Relaxed crystal structures

Ti3NbN4 (Cmmm), relaxed in r2SCAN:
{"group": "Cmmm", "cell": {"a": 6.068, "b": 8.558, "c": 3.022}, "sites": [["Nb", "2a", 0, 0, 0], ["Ti", "2b", 0.5, 0, 0], ["Ti", "4f", 0.25, 0.25, 0.5], ["N", "4h", 0.2595, 0, 0.5], ["N", "4i", 0, 0.2543, 0]]}

HfZrTi6N8 (Fm-3m), relaxed in r2SCAN:
{"group": "Fm-3m", "cell": {"a": 8.668}, "sites": [["Hf", "4a", 0, 0, 0], ["Zr", "4b", 0.5, 0.5, 0.5], ["Ti", "24d", 0, 0.25, 0.25], ["N", "24e", 0.2483, 0, 0], ["N", "8c", 0.25, 0.25, 0.25]]}

HfTi3N4 (P63/mmc), relaxed in r2SCAN:
{"group": "P6_3/mmc", "cell": {"a": 3.043, "c": 40.128}, "sites": [["Hf", "4f", "1/3", "2/3", 0.2136], ["Ti", "4f", "1/3", "2/3", 0.0305], ["Ti", "4e", 0, 0, 0.09], ["Ti", "4f", "2/3", "1/3", 0.1512], ["N", "2a", 0, 0, 0], ["N", "4f", "2/3", "1/3", 0.0603], ["N", "4f", "1/3", "2/3", 0.1204], ["N", "4e", 0, 0, 0.1806], ["N", "2d", "2/3", "1/3", 0.25]]}

HfTi3N4 (P63/mmc), relaxed in r2SCAN:
{"group": "P6_3/mmc", "cell": {"a": 3.032, "c": 20.119}, "sites": [["Hf", "2c", "1/3", "2/3", 0.25], ["Ti", "2a", 0, 0, 0], ["Ti", "4f", "2/3", "1/3", 0.1204], ["N", "4f", "1/3", "2/3", 0.0606], ["N", "4e", 0, 0, 0.1799]]}
